Relaxed structures from a DFT study of Ti at the Σ3 (112)[1-10] symmetric tilt grain boundary in fcc Al

They can include metastable forms and reference structures, such as a clean host or a free molecule. Learned potentials proposed many of the starting structures, and made any amorphous part.

A periodic cell (Al127Ti), relaxed in r2SCAN with the first 16 atoms held:
128
Lattice="5.6493 6.9189 0 -5.6493 6.9189 0 0 0 26.7754" pbc="T T T"
Al -3.531 4.851 0.653
Al -0.706 4.851 0.653
Al 2.118 4.851 0.653
Al -0.706 11.77 0.653
Al -2.118 2.657 1.684
Al 0.706 2.657 1.684
Al -2.118 9.576 1.684
Al 0.706 9.576 1.684
Al -4.943 6.509 25.64
Al -2.118 6.509 25.64
Al 0.706 6.509 25.64
Al 3.531 6.509 25.64
Al -0.706 1.928 26.274
Al -3.531 8.847 26.274
Al -0.706 8.847 26.274
Al 2.118 8.847 26.274
Al -3.535 7.245 2.222
Al -0.707 7.243 2.212
Al 2.117 7.244 2.217
Al 4.939 7.245 2.224
Al -2.121 4.987 3.145
Al 0.702 4.985 3.145
Al 3.529 4.986 3.147
Al 0.701 11.906 3.148
Al -0.707 2.662 4.048
Al -0.707 9.582 4.046
Al 2.118 9.582 4.05
Al 2.118 2.664 4.05
Al -4.948 7.271 4.764
Al -2.121 7.271 4.753
Al 0.702 7.271 4.752
Al 3.524 7.27 4.765
Al -3.538 4.977 5.598
Al -0.714 4.979 5.6
Al 2.107 4.976 5.601
Al -0.718 11.895 5.604
Al -2.133 2.657 6.453
Al 0.692 2.654 6.455
Al -2.133 9.574 6.453
Al 0.692 9.576 6.452
Al -3.55 7.27 7.242
Al -0.723 7.274 7.246
Al 2.102 7.269 7.241
Al 4.926 7.267 7.254
Al -2.141 4.964 8.045
Al 0.684 4.966 8.046
Al 3.508 4.96 8.051
Al 0.684 11.88 8.05
Al -0.727 2.653 8.882
Al 2.095 2.658 8.883
Al -0.727 9.578 8.89
Al 2.096 9.578 8.88
Al -4.969 7.268 9.725
Al -2.15 7.271 9.717
Al 0.684 7.272 9.714
Al 3.502 7.267 9.721
Al -3.558 4.967 10.477
Al -0.737 4.958 10.467
Al 2.085 4.966 10.479
Al -0.735 11.888 10.484
Al -2.149 2.658 11.314
Al 0.678 2.655 11.315
Al -2.151 9.583 11.326
Al 0.683 9.58 11.32
Al -0.738 7.287 12.175
Al 4.909 7.295 12.248
Al -3.557 7.294 12.257
Al 2.076 7.297 12.258
Al -2.142 4.971 12.885
Al 0.659 4.975 12.886
Al 3.489 4.954 12.893
Al 0.677 11.871 12.89
Al -2.156 8.94 14.044
Al 0.674 8.937 14.043
Al 3.492 8.948 14.049
Al 0.675 2.02 14.055
Al -0.741 4.213 15.076
Al 2.059 4.233 15.069
Al -0.743 11.148 15.057
Al 2.104 11.156 15.069
Al 3.489 6.536 15.642
Al -2.149 6.554 15.642
Al 0.667 6.559 15.635
Al -4.973 6.535 15.65
Al -0.74 1.877 16.548
Al -3.549 8.799 16.526
Ti -0.737 8.808 16.455
Al 2.076 8.804 16.524
Al -2.161 4.204 17.431
Al 0.682 4.204 17.43
Al -2.131 11.078 17.422
Al 0.656 11.085 17.426
Al -0.734 6.53 18.119
Al -3.58 6.492 18.164
Al 2.105 6.49 18.155
Al 4.913 6.483 18.161
Al -2.124 8.796 18.946
Al 0.687 1.877 18.979
Al 0.662 8.793 18.95
Al 3.497 8.793 18.979
Al -0.73 4.205 19.829
Al 2.114 4.195 19.844
Al 2.073 11.112 19.844
Al -0.73 11.13 19.861
Al -2.14 6.518 20.615
Al 0.69 6.518 20.618
Al -4.97 6.523 20.655
Al 3.52 6.517 20.654
Al -0.727 1.914 21.438
Al -3.547 8.825 21.436
Al -0.726 8.822 21.421
Al 2.097 8.823 21.435
Al -2.125 4.223 22.27
Al 0.693 4.219 22.273
Al -2.13 11.138 22.286
Al 0.694 11.138 22.286
Al -3.537 6.529 23.114
Al -0.716 6.533 23.094
Al 2.107 6.53 23.108
Al 4.931 6.535 23.124
Al 0.701 1.914 23.866
Al -2.125 8.827 23.863
Al 0.698 8.827 23.862
Al 3.522 8.834 23.863
Al -0.709 4.222 24.698
Al 2.114 4.218 24.699
Al -0.707 11.14 24.705
Al 2.121 11.136 24.699

A periodic cell (Al127Ti), relaxed in r2SCAN with the first 16 atoms held:
128
Lattice="5.6493 6.9189 0 -5.6493 6.9189 0 0 0 26.7754" pbc="T T T"
Al -3.531 4.851 0.653
Al -0.706 4.851 0.653
Al 2.118 4.851 0.653
Al -0.706 11.77 0.653
Al -2.118 2.657 1.684
Al 0.706 2.657 1.684
Al -2.118 9.576 1.684
Al 0.706 9.576 1.684
Al -4.943 6.509 25.64
Al -2.118 6.509 25.64
Al 0.706 6.509 25.64
Al 3.531 6.509 25.64
Al -0.706 1.928 26.274
Al -3.531 8.847 26.274
Al -0.706 8.847 26.274
Al 2.118 8.847 26.274
Al -3.532 7.241 2.237
Al -0.707 7.241 2.218
Al 2.114 7.24 2.236
Al 4.942 7.244 2.24
Al -2.119 4.977 3.161
Al 0.702 4.978 3.162
Al 3.527 4.982 3.159
Al 0.708 11.901 3.157
Al -0.711 2.646 4.063
Al 2.112 2.648 4.062
Al -0.707 9.568 4.055
Al 2.119 9.566 4.058
Al -4.949 7.258 4.791
Al -2.126 7.252 4.784
Al 0.698 7.253 4.783
Al 3.517 7.257 4.792
Al -3.54 4.957 5.621
Al -0.717 4.964 5.641
Al 2.099 4.958 5.622
Al -0.72 11.882 5.607
Al -2.135 2.637 6.474
Al 0.685 2.637 6.477
Al -2.138 9.553 6.459
Al 0.689 9.554 6.458
Al -3.551 7.241 7.278
Al -0.726 7.241 7.305
Al 2.094 7.242 7.276
Al 4.921 7.251 7.281
Al -2.143 4.933 8.103
Al 0.678 4.942 8.101
Al 3.509 4.941 8.055
Al 0.677 11.859 8.053
Al -0.737 2.616 8.918
Al 2.11 2.605 8.909
Al -0.733 9.542 8.868
Al 2.071 9.522 8.904
Al -4.967 7.222 9.792
Al -2.14 7.229 9.833
Al 0.659 7.224 9.835
Al 3.488 7.223 9.79
Al -3.584 4.908 10.486
Al 2.104 4.909 10.493
Al -0.738 11.825 10.478
Al -0.738 4.972 10.55
Al 0.683 2.629 11.33
Al -2.111 9.514 11.313
Al 0.64 9.514 11.312
Al 3.486 9.546 11.329
Al 4.909 7.289 12.319
Al -3.542 7.279 12.371
Al 2.064 7.279 12.371
Ti -0.741 7.286 12.451
Al -2.169 4.916 12.874
Al 0.687 4.918 12.875
Al 3.492 4.941 12.867
Al 0.672 11.864 12.868
Al 0.656 2.148 14.033
Al 3.513 9.066 14.031
Al -2.14 9.158 14.01
Al 0.662 9.157 14.011
Al -0.741 4.307 15.126
Al 2.066 4.331 15.101
Al -0.742 11.275 15.107
Al 2.101 11.252 15.104
Al -2.13 6.717 15.244
Al 0.655 6.712 15.247
Al -4.956 6.659 15.525
Al 3.477 6.657 15.531
Al -0.739 1.943 16.512
Al -3.538 8.865 16.487
Al -0.741 8.894 16.506
Al 2.061 8.869 16.492
Al -2.151 11.189 17.441
Al 0.68 11.189 17.441
Al -2.148 4.242 17.451
Al 0.679 4.244 17.451
Al -0.736 6.558 17.998
Al -3.545 6.566 18.082
Al 2.078 6.561 18.083
Al 4.916 6.571 18.114
Al 0.691 1.925 18.968
Al -2.135 8.842 18.959
Al 0.674 8.844 18.958
Al 3.501 8.844 18.968
Al -0.726 4.245 19.842
Al 2.105 4.24 19.839
Al -0.725 11.166 19.838
Al 2.095 11.16 19.837
Al -4.95 6.548 20.606
Al -2.124 6.545 20.596
Al 0.685 6.545 20.602
Al 3.512 6.548 20.605
Al -0.718 1.93 21.414
Al -3.542 8.845 21.421
Al -0.722 8.845 21.419
Al 2.106 8.842 21.42
Al -2.121 4.236 22.267
Al 0.701 4.235 22.267
Al -2.127 11.155 22.264
Al 0.7 11.156 22.262
Al -3.532 6.544 23.093
Al -0.711 6.546 23.098
Al 2.113 6.544 23.097
Al 4.938 6.545 23.097
Al 0.702 1.921 23.855
Al -2.122 8.841 23.859
Al 0.699 8.841 23.859
Al 3.528 8.839 23.853
Al -0.703 4.227 24.694
Al 2.121 4.23 24.695
Al -0.708 11.149 24.696
Al 2.119 11.149 24.695

A periodic cell (Al127Ti), relaxed in r2SCAN with the first 16 atoms held:
128
Lattice="5.6493 6.9189 0 -5.6493 6.9189 0 0 0 26.7754" pbc="T T T"
Al -3.531 4.851 0.653
Al -0.706 4.851 0.653
Al 2.118 4.851 0.653
Al -0.706 11.77 0.653
Al -2.118 2.657 1.684
Al 0.706 2.657 1.684
Al -2.118 9.576 1.684
Al 0.706 9.576 1.684
Al -4.943 6.509 25.64
Al -2.118 6.509 25.64
Al 0.706 6.509 25.64
Al 3.531 6.509 25.64
Al -0.706 1.928 26.274
Al -3.531 8.847 26.274
Al -0.706 8.847 26.274
Al 2.118 8.847 26.274
Al -3.536 7.245 2.2
Al -0.71 7.246 2.211
Al 2.113 7.248 2.204
Al 4.941 7.248 2.204
Al -2.129 5.007 3.144
Al 0.699 5.007 3.141
Al 3.523 5.004 3.145
Al 0.699 11.922 3.146
Al -0.713 2.7 4.037
Al 2.114 2.694 4.047
Al 2.11 9.615 4.048
Al -0.711 9.62 4.059
Al -4.957 7.309 4.731
Al 0.691 7.307 4.747
Al 3.52 7.309 4.731
Al -2.127 7.309 4.75
Al -3.55 5.019 5.597
Al -0.72 5.028 5.598
Al 2.108 5.023 5.598
Al -0.72 11.943 5.609
Al -2.129 2.714 6.435
Al 0.682 2.712 6.433
Al -2.141 9.629 6.468
Al 0.691 9.631 6.467
Al -3.573 7.314 7.22
Al -0.729 7.32 7.243
Al 2.114 7.319 7.218
Al 4.92 7.331 7.198
Al -2.153 5.015 8.054
Al 0.687 5.014 8.055
Al 3.521 5.026 8.085
Al 0.658 11.943 8.083
Al -0.733 2.705 8.872
Al 2.078 2.708 8.873
Al 2.104 9.631 8.88
Al -0.736 9.675 8.909
Al -4.985 7.326 9.686
Al 3.516 7.323 9.686
Al -2.154 7.358 9.692
Al 0.679 7.357 9.694
Al -3.58 5.041 10.482
Al -0.74 5.038 10.466
Al 2.103 5.042 10.484
Ti -0.738 11.988 10.551
Al -2.162 2.748 11.312
Al 0.689 2.749 11.314
Al -2.139 9.697 11.319
Al 0.665 9.701 11.319
Al 4.909 7.384 12.132
Al -3.538 7.392 12.158
Al -0.739 7.386 12.152
Al 2.057 7.393 12.157
Al -2.157 5.088 12.896
Al 0.67 5.091 12.894
Al 3.493 5.086 12.924
Al 0.669 11.989 12.922
Al 0.67 1.884 14.053
Al -2.156 8.833 14.071
Al 0.668 8.846 14.064
Al 3.493 8.806 14.052
Al -0.744 4.125 15.002
Al 2.079 4.128 15.011
Al 2.08 11.052 15.013
Al -0.748 11.041 15.051
Al -4.975 6.451 15.645
Al 0.665 6.459 15.647
Al 3.487 6.452 15.64
Al -2.153 6.454 15.654
Al -0.745 1.815 16.534
Al -3.57 8.737 16.538
Al -0.744 8.731 16.546
Al 2.079 8.739 16.535
Al -2.15 4.14 17.411
Al 0.667 4.14 17.405
Al -2.162 11.063 17.41
Al 0.676 11.065 17.411
Al 4.909 6.46 18.15
Al -3.564 6.463 18.16
Al -0.741 6.458 18.161
Al 2.085 6.46 18.157
Al 0.678 1.843 18.989
Al -2.147 8.766 18.989
Al 0.679 8.766 18.991
Al 3.502 8.76 18.991
Al -0.73 4.171 19.826
Al 2.092 4.169 19.83
Al -0.732 11.088 19.826
Al 2.098 11.09 19.832
Al -4.962 6.481 20.635
Al -2.134 6.482 20.637
Al 0.686 6.483 20.637
Al 3.51 6.482 20.634
Al -0.724 1.877 21.436
Al -3.549 8.797 21.44
Al -0.722 8.797 21.44
Al 2.103 8.795 21.439
Al -2.127 4.193 22.27
Al 0.699 4.195 22.27
Al -2.124 11.113 22.274
Al 0.699 11.113 22.275
Al -3.534 6.507 23.11
Al -0.71 6.508 23.111
Al 2.112 6.507 23.108
Al 4.936 6.508 23.111
Al 0.697 1.893 23.866
Al -2.122 8.811 23.868
Al 0.702 8.811 23.868
Al 3.527 8.812 23.864
Al -0.708 4.214 24.699
Al 2.118 4.216 24.699
Al -0.703 11.133 24.701
Al 2.121 11.131 24.7

A periodic cell (Al127Ti), relaxed in r2SCAN with the first 16 atoms held:
128
Lattice="5.6493 6.9189 0 -5.6493 6.9189 0 0 0 26.7754" pbc="T T T"
Al -3.531 4.851 0.653
Al -0.706 4.851 0.653
Al 2.118 4.851 0.653
Al -0.706 11.77 0.653
Al -2.118 2.657 1.684
Al 0.706 2.657 1.684
Al -2.118 9.576 1.684
Al 0.706 9.576 1.684
Al -4.943 6.509 25.64
Al -2.118 6.509 25.64
Al 0.706 6.509 25.64
Al 3.531 6.509 25.64
Al -0.706 1.928 26.274
Al -3.531 8.847 26.274
Al -0.706 8.847 26.274
Al 2.118 8.847 26.274
Al -3.533 7.244 2.204
Al -0.708 7.246 2.213
Al 2.115 7.243 2.207
Al 4.939 7.247 2.204
Al -2.124 4.997 3.144
Al 0.702 4.997 3.142
Al 3.527 4.996 3.14
Al 0.7 11.915 3.142
Al -0.708 2.681 4.046
Al 2.118 2.678 4.046
Al -0.708 9.597 4.047
Al 2.112 9.599 4.045
Al -4.95 7.289 4.746
Al 3.523 7.288 4.746
Al -2.122 7.289 4.754
Al 0.699 7.29 4.751
Al -3.54 5 5.596
Al -0.715 4.998 5.599
Al 2.107 5 5.598
Al -0.717 11.919 5.598
Al -2.136 2.684 6.446
Al 0.694 2.684 6.446
Al -2.135 9.602 6.45
Al 0.694 9.602 6.451
Al -3.548 7.298 7.237
Al -0.725 7.298 7.241
Al 2.098 7.298 7.235
Al 4.925 7.301 7.227
Al -2.144 4.995 8.046
Al 0.683 4.994 8.044
Al 0.681 11.911 8.048
Al 3.506 4.997 8.05
Al -0.729 2.697 8.872
Al 2.096 2.697 8.882
Al -0.731 9.608 8.868
Al 2.092 9.614 8.88
Al -4.97 7.316 9.69
Al -2.15 7.295 9.709
Al 0.678 7.298 9.709
Al 3.498 7.316 9.689
Al -3.578 5.006 10.489
Al -0.74 4.997 10.479
Al 2.102 5.005 10.491
Al -0.738 11.942 10.467
Al -2.155 2.715 11.306
Al 0.682 2.716 11.306
Al -2.14 9.619 11.302
Al 0.671 9.62 11.304
Al -3.558 7.345 12.221
Al -0.74 7.315 12.208
Al 2.08 7.346 12.227
Al 4.91 7.381 12.17
Al -2.159 5.002 12.902
Al 0.672 5.004 12.903
Al 3.525 5.046 12.901
Al 0.642 11.96 12.902
Al 0.679 2.006 14.049
Al -2.128 8.93 14.063
Al 0.648 8.929 14.063
Al 3.488 8.922 14.051
Al -0.747 4.187 15.061
Al 2.118 4.179 15.058
Ti -0.74 11.127 15.079
Al 2.049 11.098 15.057
Al -5.003 6.507 15.6
Al -2.162 6.522 15.597
Al 0.673 6.518 15.596
Al 3.516 6.501 15.602
Al -0.743 1.841 16.547
Al -3.593 8.744 16.526
Al 2.103 8.739 16.52
Al -0.743 8.786 16.522
Al -2.158 4.156 17.415
Al 0.677 4.157 17.411
Al -2.15 11.074 17.423
Al 0.667 11.073 17.428
Al -0.742 6.48 18.122
Al 4.906 6.465 18.145
Al -3.578 6.474 18.154
Al 2.092 6.472 18.151
Al 0.671 1.862 19.001
Al -2.156 8.771 18.976
Al 0.685 8.772 18.973
Al 3.509 8.779 19
Al -0.732 4.194 19.835
Al 2.093 4.186 19.838
Al -0.733 11.104 19.844
Al 2.092 11.105 19.839
Al -4.968 6.502 20.648
Al -2.136 6.496 20.626
Al 0.683 6.497 20.629
Al 3.511 6.502 20.649
Al -0.727 1.896 21.445
Al -3.55 8.811 21.439
Al -0.727 8.81 21.426
Al 2.095 8.812 21.435
Al -2.132 4.204 22.274
Al 0.697 4.206 22.275
Al -2.131 11.122 22.273
Al 0.697 11.122 22.272
Al -3.536 6.519 23.109
Al -0.714 6.518 23.108
Al 2.109 6.52 23.107
Al 4.934 6.521 23.115
Al 0.704 1.909 23.871
Al -2.124 8.819 23.861
Al 0.698 8.817 23.859
Al 3.523 8.824 23.869
Al -0.705 4.225 24.704
Al 2.123 4.22 24.701
Al -0.705 11.135 24.704
Al 2.117 11.137 24.701

A periodic cell (Al127Ti), relaxed in r2SCAN with the first 16 atoms held:
128
Lattice="5.6493 6.9189 0 -5.6493 6.9189 0 0 0 26.7754" pbc="T T T"
Al -3.531 4.851 0.653
Al -0.706 4.851 0.653
Al 2.118 4.851 0.653
Al -0.706 11.77 0.653
Al -2.118 2.657 1.684
Al 0.706 2.657 1.684
Al -2.118 9.576 1.684
Al 0.706 9.576 1.684
Al -4.943 6.509 25.64
Al -2.118 6.509 25.64
Al 0.706 6.509 25.64
Al 3.531 6.509 25.64
Al -0.706 1.928 26.274
Al -3.531 8.847 26.274
Al -0.706 8.847 26.274
Al 2.118 8.847 26.274
Al -3.533 7.243 2.22
Al -0.708 7.245 2.223
Al 2.108 7.248 2.22
Al 4.939 7.247 2.21
Al 0.697 4.99 3.146
Al 3.52 4.996 3.131
Al 0.699 11.907 3.146
Al -2.124 4.989 3.159
Al 2.115 2.671 4.034
Al -0.714 9.588 4.034
Al -0.717 2.666 4.051
Al 2.116 9.584 4.052
Al -4.959 7.274 4.755
Al -2.131 7.276 4.771
Al 0.697 7.271 4.76
Al 3.519 7.279 4.756
Al -3.553 4.977 5.614
Al -0.716 4.981 5.616
Al 2.11 4.984 5.584
Al -0.727 11.903 5.58
Al 0.702 2.649 6.445
Al -2.137 9.581 6.426
Al 0.669 9.564 6.444
Al -2.139 2.654 6.468
Al 2.091 7.264 7.249
Al -3.548 7.271 7.264
Al -0.742 7.268 7.268
Al 4.922 7.262 7.251
Al 0.693 4.95 8.043
Al 3.503 4.942 8.036
Al 0.665 11.868 8.034
Al -2.145 4.985 8.068
Al 2.108 2.631 8.887
Al -0.727 2.673 8.893
Al -0.748 9.555 8.887
Al 2.083 9.591 8.891
Al -4.958 7.278 9.711
Ti -2.152 7.273 9.712
Al 0.661 7.279 9.713
Al 3.502 7.276 9.712
Al -3.555 5 10.475
Al -0.747 5.008 10.472
Al 2.08 4.964 10.462
Al -0.729 11.881 10.464
Al -2.145 2.698 11.318
Al 0.659 2.699 11.311
Al -2.149 9.58 11.3
Al 0.696 9.623 11.313
Al -3.55 7.312 12.193
Al -0.747 7.308 12.189
Al 2.087 7.313 12.207
Al 4.906 7.314 12.209
Al -2.153 4.985 12.916
Al 0.651 5.001 12.895
Al 3.497 4.961 12.866
Al 0.688 11.925 12.901
Al 0.678 2.005 14.026
Al -2.154 8.937 14.037
Al 0.666 8.925 14.025
Al 3.498 8.919 14.037
Al -0.744 4.197 15.077
Al 2.083 4.215 15.06
Al -0.742 11.133 15.059
Al 2.081 11.113 15.078
Al -4.979 6.538 15.621
Al -2.156 6.531 15.608
Al 0.672 6.532 15.627
Al 3.496 6.538 15.63
Al -0.739 1.877 16.536
Al -3.565 8.796 16.527
Al -0.745 8.795 16.525
Al 2.081 8.797 16.534
Al -2.154 4.199 17.441
Al 0.677 4.196 17.431
Al -2.154 11.115 17.43
Al 0.668 11.115 17.431
Al -3.562 6.511 18.145
Al -0.738 6.512 18.149
Al 2.088 6.509 18.152
Al 4.914 6.51 18.153
Al 0.682 1.887 18.99
Al -2.144 8.804 18.987
Al 0.683 8.806 18.987
Al 3.505 8.805 18.984
Al -0.726 4.213 19.84
Al 2.095 4.208 19.839
Al -0.729 11.129 19.838
Al 2.094 11.131 19.841
Al -4.959 6.52 20.637
Al -2.136 6.52 20.636
Al 0.69 6.517 20.636
Al 3.514 6.519 20.635
Al -0.725 1.908 21.435
Al -3.548 8.827 21.44
Al -0.725 8.828 21.439
Al 2.102 8.828 21.435
Al -2.125 4.217 22.277
Al 0.699 4.218 22.278
Al -2.128 11.137 22.276
Al 0.697 11.139 22.278
Al -3.537 6.531 23.113
Al -0.714 6.527 23.113
Al 2.113 6.528 23.113
Al 4.936 6.531 23.113
Al 0.7 1.911 23.868
Al -2.126 8.828 23.867
Al 0.701 8.828 23.867
Al 3.527 8.828 23.863
Al -0.704 4.219 24.703
Al 2.121 4.221 24.703
Al -0.708 11.142 24.704
Al 2.121 11.138 24.702

A periodic cell (Al127Ti), relaxed in r2SCAN with the first 16 atoms held:
128
Lattice="5.6493 6.9189 0 -5.6493 6.9189 0 0 0 26.7754" pbc="T T T"
Al -3.531 4.851 0.653
Al -0.706 4.851 0.653
Al 2.118 4.851 0.653
Al -0.706 11.77 0.653
Al -2.118 2.657 1.684
Al 0.706 2.657 1.684
Al -2.118 9.576 1.684
Al 0.706 9.576 1.684
Al -4.943 6.509 25.64
Al -2.118 6.509 25.64
Al 0.706 6.509 25.64
Al 3.531 6.509 25.64
Al -0.706 1.928 26.274
Al -3.531 8.847 26.274
Al -0.706 8.847 26.274
Al 2.118 8.847 26.274
Al -3.529 7.244 2.212
Al -0.707 7.243 2.206
Al 2.116 7.244 2.23
Al 4.941 7.24 2.225
Al -2.122 4.99 3.147
Al 0.699 4.985 3.149
Al 3.526 4.986 3.149
Al 0.706 11.904 3.148
Al -0.71 9.582 4.05
Al -0.711 2.66 4.054
Al 2.115 2.661 4.05
Al 2.115 9.582 4.051
Al -4.955 7.268 4.76
Al -2.126 7.273 4.765
Al 0.699 7.27 4.759
Al 3.522 7.269 4.772
Al -3.542 4.976 5.608
Al -0.719 4.98 5.606
Al 2.103 4.975 5.608
Al -0.717 11.894 5.607
Al -2.136 2.658 6.457
Al 0.689 2.659 6.456
Al -2.133 9.576 6.462
Al 0.69 9.578 6.453
Al -3.554 7.274 7.257
Al -0.724 7.274 7.255
Al 2.094 7.27 7.253
Al 4.927 7.271 7.255
Al -2.146 4.955 8.053
Al 0.678 4.966 8.054
Al 3.507 4.972 8.053
Al 0.683 11.886 8.056
Al -0.727 2.651 8.893
Al 2.084 2.665 8.896
Al -0.724 9.583 8.893
Al 2.086 9.57 8.891
Al -2.151 7.251 9.705
Al 3.498 7.267 9.735
Al -4.964 7.277 9.762
Al 0.658 7.281 9.758
Al -3.556 4.976 10.485
Al -0.749 4.974 10.487
Al 2.076 4.977 10.482
Al -0.736 11.895 10.481
Al -2.149 2.648 11.303
Al 0.675 2.664 11.344
Al -2.145 9.569 11.271
Al 0.683 9.581 11.335
Al -3.566 7.276 12.306
Al -0.76 7.285 12.317
Al 2.082 7.277 12.285
Al 4.893 7.271 12.289
Al -2.163 4.876 12.879
Al 3.484 4.868 12.873
Al 0.648 4.974 12.895
Al 0.671 11.88 12.895
Al 0.648 8.957 14.049
Al 3.482 8.97 14.036
Ti -2.176 9.057 13.97
Al 0.663 2.025 14.06
Al -0.753 4.229 15.087
Al 2.076 4.235 15.086
Al 2.068 11.15 15.085
Al -0.764 11.155 15.088
Al -2.159 6.608 15.385
Al -5.003 6.548 15.588
Al 0.673 6.547 15.581
Al 3.484 6.56 15.617
Al -0.744 1.879 16.52
Al -3.552 8.813 16.477
Al -0.774 8.81 16.478
Al 2.064 8.798 16.517
Al -2.163 4.197 17.424
Al 0.679 4.205 17.436
Al 0.643 11.122 17.436
Al -2.166 11.141 17.459
Al -3.561 6.523 18.08
Al -0.754 6.525 18.077
Al 2.081 6.529 18.157
Al 4.9 6.532 18.159
Al 0.68 1.895 18.979
Al -2.153 8.81 18.956
Al 0.663 8.812 18.978
Al 3.495 8.827 18.988
Al -0.737 4.223 19.837
Al 2.087 11.143 19.834
Al 2.089 4.224 19.853
Al -0.738 11.142 19.852
Al -4.962 6.529 20.626
Al -2.143 6.534 20.603
Al 0.676 6.532 20.623
Al 3.504 6.537 20.643
Al -0.724 1.919 21.429
Al -3.552 8.831 21.428
Al -0.732 8.832 21.427
Al 2.092 8.838 21.427
Al -2.131 4.227 22.273
Al 0.694 4.224 22.274
Al -2.13 11.144 22.274
Al 0.695 11.143 22.273
Al -3.536 6.529 23.101
Al -0.718 6.53 23.104
Al 2.107 6.537 23.11
Al 4.937 6.539 23.108
Al 0.702 1.919 23.86
Al -2.126 8.832 23.864
Al 0.697 8.834 23.861
Al 3.525 8.841 23.861
Al -0.706 4.225 24.706
Al 2.119 4.226 24.701
Al -0.707 11.145 24.698
Al 2.122 11.142 24.702

A periodic cell (Al127Ti), relaxed in r2SCAN with the first 16 atoms held:
128
Lattice="5.6493 6.9189 0 -5.6493 6.9189 0 0 0 26.7754" pbc="T T T"
Al -3.531 4.851 0.653
Al -0.706 4.851 0.653
Al 2.118 4.851 0.653
Al -0.706 11.77 0.653
Al -2.118 2.657 1.684
Al 0.706 2.657 1.684
Al -2.118 9.576 1.684
Al 0.706 9.576 1.684
Al -4.943 6.509 25.64
Al -2.118 6.509 25.64
Al 0.706 6.509 25.64
Al 3.531 6.509 25.64
Al -0.706 1.928 26.274
Al -3.531 8.847 26.274
Al -0.706 8.847 26.274
Al 2.118 8.847 26.274
Al -3.531 7.237 2.239
Al -0.712 7.238 2.243
Al 2.117 7.239 2.242
Al 4.943 7.238 2.244
Al -2.125 4.974 3.162
Al 0.7 4.975 3.163
Al 3.526 4.975 3.161
Al 0.702 11.894 3.165
Al -0.71 2.642 4.068
Al 2.115 2.64 4.063
Al -0.708 9.559 4.063
Al 2.117 9.559 4.065
Al -4.953 7.245 4.794
Al -2.126 7.244 4.797
Al 0.7 7.244 4.797
Al 3.525 7.245 4.792
Al -3.544 4.944 5.63
Al -0.718 4.944 5.631
Al 2.109 4.947 5.625
Al -0.719 11.864 5.626
Al 0.689 2.617 6.477
Al -2.135 9.539 6.476
Al 0.688 9.537 6.478
Al 3.512 9.533 6.483
Al -3.555 7.231 7.292
Al -0.727 7.23 7.298
Al 2.097 7.228 7.29
Al 4.922 7.228 7.292
Al -2.147 4.916 8.073
Al 0.681 4.911 8.078
Al 3.505 4.924 8.094
Al 0.677 11.836 8.076
Al -0.737 2.594 8.919
Al 2.092 2.612 8.911
Al -0.737 9.533 8.915
Al 2.09 9.511 8.924
Al -4.977 7.209 9.788
Al -2.153 7.215 9.786
Al 0.671 7.209 9.798
Al 3.497 7.207 9.838
Al -3.561 4.907 10.498
Al -0.75 4.903 10.498
Al 2.079 4.926 10.531
Al -0.739 11.846 10.53
Al 0.657 2.579 11.332
Al -2.157 9.518 11.34
Al 0.68 9.5 11.336
Al 3.493 9.499 11.347
Al -3.582 7.275 12.383
Al -0.741 7.273 12.384
Al 2.081 7.243 12.525
Al 4.891 7.239 12.521
Al -2.163 4.918 12.882
Al 0.635 4.887 12.866
Al 3.487 4.882 12.916
Al 0.689 11.809 12.868
Al 0.684 2.216 14.04
Al 0.645 9.131 14.048
Al 3.488 9.165 14.04
Al -2.159 9.082 14.051
Al 2.053 4.34 15.125
Al -0.746 4.352 15.121
Al -0.731 11.264 15.128
Al 2.067 11.272 15.124
Ti 3.484 6.661 15.323
Al -5 6.691 15.414
Al 0.675 6.685 15.436
Al -2.16 6.684 15.473
Al -0.771 1.934 16.471
Al 2.105 8.849 16.469
Al -3.579 8.889 16.502
Al -0.743 8.892 16.503
Al -2.16 4.219 17.45
Al 3.49 4.293 17.399
Al 0.648 4.228 17.457
Al 0.681 11.146 17.456
Al 2.09 6.569 17.985
Al 4.896 6.564 17.981
Al -3.577 6.554 18.05
Al -0.741 6.556 18.054
Al -2.154 8.842 18.948
Al 0.652 1.907 18.955
Al 0.691 8.827 18.959
Al 3.496 8.843 18.98
Al -0.742 4.253 19.847
Al 2.092 4.252 19.812
Al -0.742 11.172 19.815
Al 2.096 11.169 19.849
Al -4.971 6.546 20.596
Al 0.684 6.55 20.598
Al 3.505 6.546 20.569
Al -2.145 6.56 20.592
Al -0.731 1.934 21.424
Al -3.554 8.858 21.41
Al -0.731 8.857 21.411
Al 2.095 8.853 21.424
Al -2.135 4.246 22.273
Al 0.698 4.238 22.263
Al -2.132 11.165 22.252
Al 0.689 11.159 22.261
Al -3.543 6.548 23.084
Al -0.714 6.549 23.084
Al 2.109 6.545 23.091
Al 4.929 6.543 23.09
Al 0.7 1.922 23.855
Al -2.128 8.841 23.85
Al 0.698 8.842 23.853
Al 3.523 8.845 23.857
Al -0.702 4.234 24.694
Al 2.122 4.227 24.693
Al -0.712 11.145 24.691
Al 2.114 11.153 24.693
